Relaxed surfaces of Cu2ZnSnTe2Se2 (P1)

Miller indices refer to the conventional cell with roughly a = 7.2 Å, b = 5.9 Å, c = 5.9 Å, alpha = 90.0°, beta = 113.9°, gamma = 65.9°. A slab's termination, or an adsorbate's site, needn't be the most stable one. Unless it was free, the lattice is the bulk crystal's, which may come from another functional.

A (001) slab (6 Cu, 6 Se, 3 Sn, 6 Te and 3 Zn atoms), relaxed in r2SCAN+rVV10 with the first 10 atoms held:
24
Lattice="5.8776 0 0 -2.9296 6.554 0 0 0 29.5666" pbc="T T F"
Cu 2.81 0.001 11.891
Te 1.423 4.576 12.408
Zn 0.022 2.558 13.341
Se 1.591 0.731 13.835
Sn 3.081 5.246 14.532
Se -1.39 3.184 15.261
Cu 2.953 1.39 15.706
Te 1.365 5.96 16.592
Cu -0.117 3.948 17.159
Te 1.425 1.969 17.676
Te 4.442 0.561 7.122
Se 1.614 3.294 8.474
Zn 0.406 5.359 8.609
Sn 0.121 1.332 9.191
Se -1.469 5.79 10.064
Cu 2.881 3.929 10.383
Te 4.311 2.008 11.326
Zn 2.946 6.531 18.598
Se -1.361 4.667 19.104
Sn 3.024 2.648 19.842
Se 4.396 0.502 20.534
Cu 0.345 4.819 20.676
Cu 0.07 1.906 21.413
Te 1.761 3.444 22.201

A (001) slab (12 Cu, 12 Se, 6 Sn, 12 Te and 6 Zn atoms), relaxed in r2SCAN+rVV10 with the first 22 atoms held:
48
Lattice="7.179 0 0 -2.3818 10.7317 0 0 0 30.0837" pbc="T T F"
Te 0.104 1.688 11.841
Te 2.502 7.054 11.841
Cu 6.051 3.862 12.408
Cu 1.27 9.228 12.408
Te 3.614 3.261 12.925
Te -1.166 8.627 12.925
Zn 2.344 5.364 13.859
Zn 4.742 10.73 13.859
Se 0.036 4.677 14.352
Se 2.434 10.043 14.352
Sn 3.549 1.474 15.049
Sn -1.231 6.84 15.049
Se 1.093 1.031 15.778
Se 3.491 6.397 15.778
Cu 0.082 3.164 16.224
Cu 2.48 8.53 16.224
Te 4.902 2.75 17.109
Te 0.121 8.116 17.109
Cu 3.67 4.924 17.676
Cu -1.111 10.29 17.676
Te 1.233 4.323 18.193
Te 3.632 9.689 18.193
Te 1.087 7.56 7.563
Te 5.934 2.046 7.68
Se 2.489 3.763 8.867
Se 4.733 8.898 8.923
Zn -0.088 9.235 9.091
Zn 4.886 3.816 9.228
Cu 0.67 2.305 9.264
Sn 1.206 5.899 9.694
Sn 5.917 0.239 9.825
Se 3.417 0.033 10.56
Se 5.948 5.433 10.585
Cu 2.482 2.264 10.881
Cu 4.829 7.573 10.909
Zn 4.766 1.048 19.161
Zn 0.042 6.439 19.198
Se 2.438 0.421 19.579
Se 4.853 5.797 19.566
Sn 1.265 2.625 20.429
Sn 3.537 7.916 20.366
Se 5.878 2.268 20.985
Cu -0.247 9.322 21.007
Cu 4.303 4.131 21.101
Se 1.125 7.424 21.125
Cu 6.449 0.272 21.87
Te 4.948 8.862 22.54
Te 2.456 3.559 22.629

A (010) slab (6 Cu, 6 Se, 3 Sn, 6 Te and 3 Zn atoms), relaxed in r2SCAN+rVV10 with the first 10 atoms held:
24
Lattice="5.8777 0 0 2.9059 6.5727 0 0 0 29.4096" pbc="T T F"
Cu 2.906 5.311 11.764
Te 1.506 3.259 12.393
Zn 3.074 1.302 13.208
Te 4.248 6 13.835
Sn 5.855 3.877 14.624
Se 4.327 1.866 15.247
Cu 8.618 6.558 15.826
Se 7.424 4.609 16.565
Cu 2.909 2.674 17.017
Te 1.509 0.622 17.645
Te 7.366 5.916 7.153
Te 1.277 2.025 8.434
Zn 2.659 4.181 8.593
Sn 2.945 0.014 9.29
Se 4.449 4.52 10.12
Cu 5.791 2.527 10.52
Se 4.492 0.666 11.31
Zn 6 5.263 18.448
Te 4.266 3.361 19.106
Sn 5.911 1.248 19.909
Se 7.295 5.757 20.519
Cu 2.427 3.522 20.777
Cu 2.81 0.581 21.37
Se 1.22 2.007 22.078

A (111) slab (8 Cu, 8 Se, 4 Sn, 8 Te and 4 Zn atoms), relaxed in r2SCAN+rVV10 with the first 16 atoms held:
32
Lattice="7.179 0 0 0.0175 8.3106 0 0 0 25.4915" pbc="T T F"
Cu 1.253 2.166 10.549
Cu 4.861 8.195 10.541
Zn 4.725 4.247 10.719
Sn 1.15 6.143 10.704
Te 5.995 2.029 11.33
Te 2.485 0.125 11.489
Se 2.417 4.028 11.536
Se 5.872 6.263 11.549
Cu 2.463 4.045 13.943
Cu 6.051 6.326 13.951
Zn 2.326 0.096 14.121
Sn 5.93 1.993 14.106
Te 3.614 6.189 14.731
Te 0.104 4.285 14.89
Se 0.036 8.188 14.938
Se 3.474 2.112 14.95
Sn 3.546 2.049 6.652
Zn 7.12 0.201 7.923
Cu 0.061 4.054 7.86
Te 1.232 6.265 7.855
Cu 3.715 6.454 7.878
Se 4.782 0.15 8.127
Se 1.288 2.125 8.134
Te 4.788 4.233 8.069
Cu 3.654 2.117 17.407
Cu 0.139 8.242 17.393
Sn 3.612 6.184 17.533
Zn 0.017 4.151 17.564
Se 4.813 4.04 18.32
Se 1.136 6.251 18.316
Te 4.941 0.149 18.442
Te 1.28 1.988 18.362

A (111) slab (8 Cu, 8 Se, 4 Sn, 8 Te and 4 Zn atoms), relaxed in r2SCAN+rVV10 with the first 16 atoms held:
32
Lattice="7.179 0 0 0.0175 8.3106 0 0 0 25.4915" pbc="T T F"
Cu 1.253 2.166 10.549
Cu 4.861 8.195 10.541
Zn 4.725 4.247 10.719
Sn 1.15 6.143 10.704
Te 5.995 2.029 11.33
Te 2.485 0.125 11.489
Se 2.417 4.028 11.536
Se 5.872 6.263 11.549
Cu 2.463 4.045 13.943
Cu 6.051 6.326 13.951
Zn 2.326 0.096 14.121
Sn 5.93 1.993 14.106
Te 3.614 6.189 14.731
Te 0.104 4.285 14.89
Se 0.036 8.188 14.938
Se 3.474 2.112 14.95
Sn 3.548 2.046 6.657
Zn 7.118 0.198 7.928
Cu 0.061 4.053 7.857
Te 1.231 6.263 7.86
Cu 3.714 6.451 7.888
Se 4.78 0.148 8.13
Se 1.286 2.124 8.135
Te 4.788 4.231 8.071
Cu 3.676 2.131 17.393
Cu 0.133 8.252 17.382
Sn 3.617 6.195 17.535
Zn 7.181 4.214 17.579
Te 1.277 2.021 18.231
Se 4.82 4.055 18.316
Se 1.143 6.276 18.311
Te 4.941 0.155 18.428

A (21-1) slab (8 Cu, 8 Se, 4 Sn, 8 Te and 4 Zn atoms), relaxed in r2SCAN+rVV10 with the first 16 atoms held:
32
Lattice="7.204 0 0 -0.0345 8.3138 0 0 0 25.4427" pbc="T T F"
Cu 2.347 0.126 10.528
Sn 5.937 6.161 10.551
Cu 6.058 2.195 10.695
Zn 2.448 4.064 10.698
Se 1.171 2.064 11.337
Te 4.725 0.15 11.473
Se 4.769 4.052 11.526
Te 1.328 6.304 11.522
Sn 1.156 2.013 13.939
Cu 4.735 4.293 13.916
Cu 1.242 6.362 14.083
Zn 4.837 8.231 14.086
Se 3.559 6.23 14.725
Te 3.751 2.157 14.911
Te 7.113 4.317 14.861
Se 7.157 8.219 14.915
Sn 3.507 2.027 6.565
Cu -0.003 4.315 7.823
Zn 0.135 0.053 7.903
Se 6.01 6.321 7.903
Cu 3.67 6.432 7.893
Se 2.479 0.075 8.125
Te 5.97 2.181 8.085
Te 2.459 4.26 8.063
Cu 7.102 0.207 17.325
Sn 3.51 6.249 17.366
Cu 3.681 2.198 17.497
Zn 0.031 4.096 17.521
Se 5.965 2.117 18.045
Te 2.275 0.213 18.318
Se 2.389 4.11 18.252
Te 6.1 6.358 18.35

A (-111) slab (8 Cu, 8 Se, 4 Sn, 8 Te and 4 Zn atoms), relaxed in r2SCAN+rVV10 with the first 16 atoms held:
32
Lattice="7.2134 0 0 0.0177 8.3106 0 0 0 25.4603" pbc="T T F"
Te 4.864 0.12 10.525
Se 4.892 4.023 10.613
Te 1.093 6.179 10.551
Se 1.247 2.102 10.748
Cu 3.571 2.161 11.379
Cu 7.176 4.035 11.37
Sn 3.689 6.138 11.535
Zn 0.08 0.086 11.55
Te 3.497 2.019 13.936
Te 0.072 4.27 13.91
Se 0.1 8.173 13.998
Se 3.668 6.252 14.133
Cu 5.993 6.311 14.764
Cu 2.385 8.185 14.755
Sn 6.093 1.978 14.92
Zn 2.501 4.236 14.935
Te 5.905 2.063 7.13
Te 2.471 4.309 7.1
Se 2.484 8.21 7.268
Se 6.069 6.324 7.46
Cu 1.142 6.35 7.972
Cu 4.775 8.211 7.972
Sn 1.281 2.007 8.106
Zn 4.918 4.322 8.129
Te 2.349 8.203 17.349
Se 2.408 4.009 17.363
Te 6.091 6.025 17.371
Se 6.017 2.004 17.572
Cu 1.144 2.069 17.579
Cu 4.712 3.962 17.587
Zn 4.858 8.212 17.666
Sn 1.355 5.966 18.885

A (01-1) slab (8 Cu, 8 Se, 4 Sn, 8 Te and 4 Zn atoms), relaxed in r2SCAN+rVV10 with the first 16 atoms held:
32
Lattice="7.1864 0 0 -0.0343 8.3138 0 0 0 25.4766" pbc="T T F"
Te 4.757 0.121 10.536
Se 1.285 6.191 10.544
Se 4.71 4.022 10.611
Te 1.185 2.117 10.77
Cu 2.445 4.254 11.376
Sn 6.014 6.131 11.396
Cu 5.929 2.165 11.542
Zn 2.307 8.191 11.544
Se 6.095 2.025 13.94
Te 2.346 4.268 13.933
Se 2.299 8.169 14.007
Te 5.961 6.264 14.167
Cu 0.068 0.087 14.773
Sn 3.637 1.964 14.792
Zn 7.117 4.024 14.94
Cu 3.518 6.312 14.939
Te 7.114 4.354 7.053
Se 3.671 2.119 7.191
Se 7.093 8.273 7.213
Te 3.511 6.389 7.366
Cu 4.856 0.161 7.961
Sn 1.202 2.056 7.966
Zn 4.676 4.175 8.106
Cu 1.099 6.399 8.116
Se 3.47 6.025 17.347
Se 7.137 4.02 17.384
Te 0.006 8.12 17.376
Cu 1.078 2.025 17.63
Te 3.566 2.004 17.633
Cu 4.843 4.174 17.579
Zn 4.685 8.008 17.642
Sn 1.199 5.923 18.815

A (110) slab (6 Cu, 6 Se, 3 Sn, 6 Te and 3 Zn atoms), relaxed in r2SCAN+rVV10 with the first 10 atoms held:
24
Lattice="5.8777 0 0 2.9082 6.5635 0 0 0 29.6458" pbc="T T F"
Se 4.327 5.915 11.986
Cu 5.878 1.253 12.4
Te 7.22 3.323 13.091
Cu 5.712 5.251 13.838
Te 4.478 0.526 14.419
Sn 2.95 2.682 15.263
Se 4.518 4.674 15.841
Zn 0.168 0.005 16.475
Se 1.421 1.974 17.246
Cu 5.88 3.876 17.66
Te 1.848 0.88 7.447
Cu 2.955 6.042 8.207
Cu 6.105 2.028 8.954
Te 7.305 4.399 9.139
Sn 2.884 0.054 9.939
Se 4.483 2.022 10.607
Zn 3.046 3.981 11.223
Te 7.23 5.953 18.333
Cu 2.738 1.252 19.17
Te 4.416 3.145 19.62
Sn 2.946 5.341 20.556
Se 1.65 0.66 21.202
Zn 6.441 2.785 21.195
Se 7.382 4.554 22.435

A (011) slab (6 Cu, 6 Se, 3 Sn, 6 Te and 3 Zn atoms), relaxed in r2SCAN+rVV10 with the first 8 atoms held:
24
Lattice="7.1864 0 0 2.3987 6.793 0 0 0 24.8944" pbc="T T F"
Te 4.757 0.767 11.297
Cu 7.255 5.003 11.318
Zn 2.342 1.774 11.537
Se 2.334 4.238 11.552
Cu 3.552 5.175 13.407
Se 1.32 0.781 13.54
Te 5.995 4.403 13.457
Sn 6.048 1.633 13.598
Se 4.844 0.812 7.095
Te 2.408 4.187 7.125
Cu 2.93 1.821 7.852
Zn 7.395 5.432 7.906
Cu 5.794 1.657 9.074
Te 1.112 1.016 9.349
Se 6.074 4.078 9.419
Sn 3.65 5.029 9.421
Cu 2.431 1.683 15.486
Te 2.405 4.235 15.475
Se 4.721 0.879 15.71
Zn 7.139 5.181 15.723
Cu 6.301 2.062 17.022
Te 1.364 1.192 17.742
Se 6.144 4.299 17.735
Sn 3.692 5.195 17.796

A (10-1) slab (6 Cu, 6 Se, 3 Sn, 6 Te and 3 Zn atoms), relaxed in r2SCAN+rVV10 with the first 10 atoms held:
24
Lattice="5.8776 0 0 -2.9273 6.5825 0 0 0 29.4888" pbc="T T F"
Se 1.54 0.676 11.859
Cu 2.812 2.653 12.385
Se 1.593 4.647 12.966
Cu 2.955 6.54 13.561
Te 4.355 1.88 14.279
Sn 0.135 3.982 15.017
Te -1.581 6.058 15.68
Zn 2.954 1.417 16.454
Se 1.542 3.329 17.104
Cu 2.815 5.306 17.63
Se 1.164 2.111 7.411
Cu 2.822 0.777 8.104
Cu 2.595 3.407 8.697
Te 1.492 5.766 9.005
Sn 0.208 1.316 9.71
Te 4.34 3.377 10.452
Zn 0.054 5.385 11.219
Se 4.507 0.723 18.194
Cu 0.093 2.522 18.874
Te -1.415 4.537 19.415
Sn 3.044 0.129 20.292
Te 1.262 2.051 21.087
Zn 2.526 4.275 21.067
Se 1.532 6.045 22.236

A (11-1) slab (6 Cu, 6 Se, 3 Sn, 6 Te and 3 Zn atoms), relaxed in r2SCAN+rVV10 with the first 8 atoms held:
24
Lattice="7.179 0 0 -2.3994 6.8026 0 0 0 24.8849" pbc="T T F"
Cu 4.861 1.771 11.308
Se 4.815 4.177 11.295
Te 2.502 0.823 11.547
Zn -0.056 4.994 11.515
Sn 3.548 5.006 13.412
Te 6.013 0.979 13.452
Se 1.092 4.161 13.53
Cu 1.27 1.759 13.59
Te 4.752 4.295 7.005
Se 2.416 0.867 7.198
Cu -0.384 5.443 7.802
Zn 4.501 1.959 7.892
Cu 3.802 5.026 9.236
Sn 1.124 1.631 9.261
Te 1.279 4.401 9.339
Se 5.896 0.685 9.409
Se 2.411 0.825 15.462
Cu 0.126 5.233 15.471
Zn 4.752 1.542 15.717
Te 4.925 4.225 15.699
Cu 3.216 5.469 17.069
Se 5.881 0.878 17.738
Te 1.038 4.431 17.717
Sn 1.278 1.586 17.779

A (320) slab (10 Cu, 10 Se, 5 Sn, 10 Te and 5 Zn atoms), relaxed in r2SCAN+rVV10 with the first 8 atoms held:
40
Lattice="5.8777 0 0 -0.0591 16.6047 0 0 0 22.8065" pbc="T T F"
Cu 0 1.985 11.299
Te 1.342 4.168 11.298
Cu 5.712 6.233 11.396
Te 1.509 8.161 11.365
Se 1.548 12.546 11.399
Zn 0.106 14.543 11.4
Se 1.419 0.05 11.508
Sn -0.02 10.473 11.482
Te 1.562 4.179 7.039
Sn 5.615 6.42 7.002
Te 1.385 0.041 7.078
Se 1.611 8.302 7.246
Se 1.491 12.395 7.157
Zn 0.525 10.348 7.759
Cu 0.52 14.377 7.756
Cu 0.31 2.181 7.874
Zn 2.975 4.323 9.201
Cu 2.907 8.136 9.234
Te 4.217 10.381 9.215
Cu 2.642 12.45 9.213
Sn 2.929 0.102 9.341
Te 4.405 14.342 9.289
Se 4.43 2.242 9.396
Se 4.404 6.289 9.42
Te 4.45 1.894 13.444
Cu 2.828 12.422 13.446
Te 4.289 14.515 13.399
Sn 3.002 4.286 13.529
Se 4.495 6.411 13.46
Cu 2.725 16.527 13.485
Se 4.292 10.466 13.582
Zn 2.899 8.352 13.664
Cu 0.41 6.131 14.939
Zn 0.611 1.999 15.04
Cu 0.318 10.411 14.956
Se 1.523 4.169 15.633
Se 1.647 16.585 15.603
Te 1.41 8.294 15.738
Te 1.679 12.381 15.712
Sn 5.768 14.587 15.856

A (30-2) slab (10 Cu, 10 Se, 5 Sn, 10 Te and 5 Zn atoms), relaxed in r2SCAN+rVV10 with the first 8 atoms held:
40
Lattice="5.8776 0 0 0.0252 16.6646 0 0 0 22.7968" pbc="T T F"
Cu 0.005 1.98 11.284
Se 4.546 16.661 11.315
Te 4.355 4.031 11.36
Sn 0.135 6.258 11.398
Te 4.296 8.438 11.374
Cu 5.765 14.585 11.391
Zn 0.027 10.524 11.498
Se 4.493 12.543 11.513
Sn 0.421 2.14 7
Te 4.307 0.051 7.093
Te 4.285 4.185 7.131
Se 4.442 8.298 7.201
Se 4.49 12.463 7.216
Cu 5.295 10.357 7.749
Cu 5.388 14.547 7.711
Zn 5.522 6.315 7.826
Cu 3.075 8.217 9.111
Zn 3.034 0.26 9.334
Cu 2.874 4.126 9.27
Se 1.637 6.233 9.261
Te 1.433 10.213 9.267
Sn 3.047 12.509 9.316
Te 1.406 14.776 9.32
Se 1.509 2.165 9.472
Sn 2.983 0.049 13.424
Se 1.58 10.392 13.355
Cu 3.064 12.27 13.432
Te 1.506 14.358 13.38
Te 1.341 2.283 13.458
Cu 2.89 8.398 13.503
Se 1.582 6.348 13.585
Zn 3.084 4.329 13.694
Cu 5.526 6.139 14.942
Zn 5.429 14.537 15.048
Cu 5.298 2.037 15.053
Se 4.538 4.154 15.558
Te 4.345 8.254 15.578
Se 4.381 16.636 15.599
Te 4.233 12.392 15.697
Sn 0.388 10.34 15.774
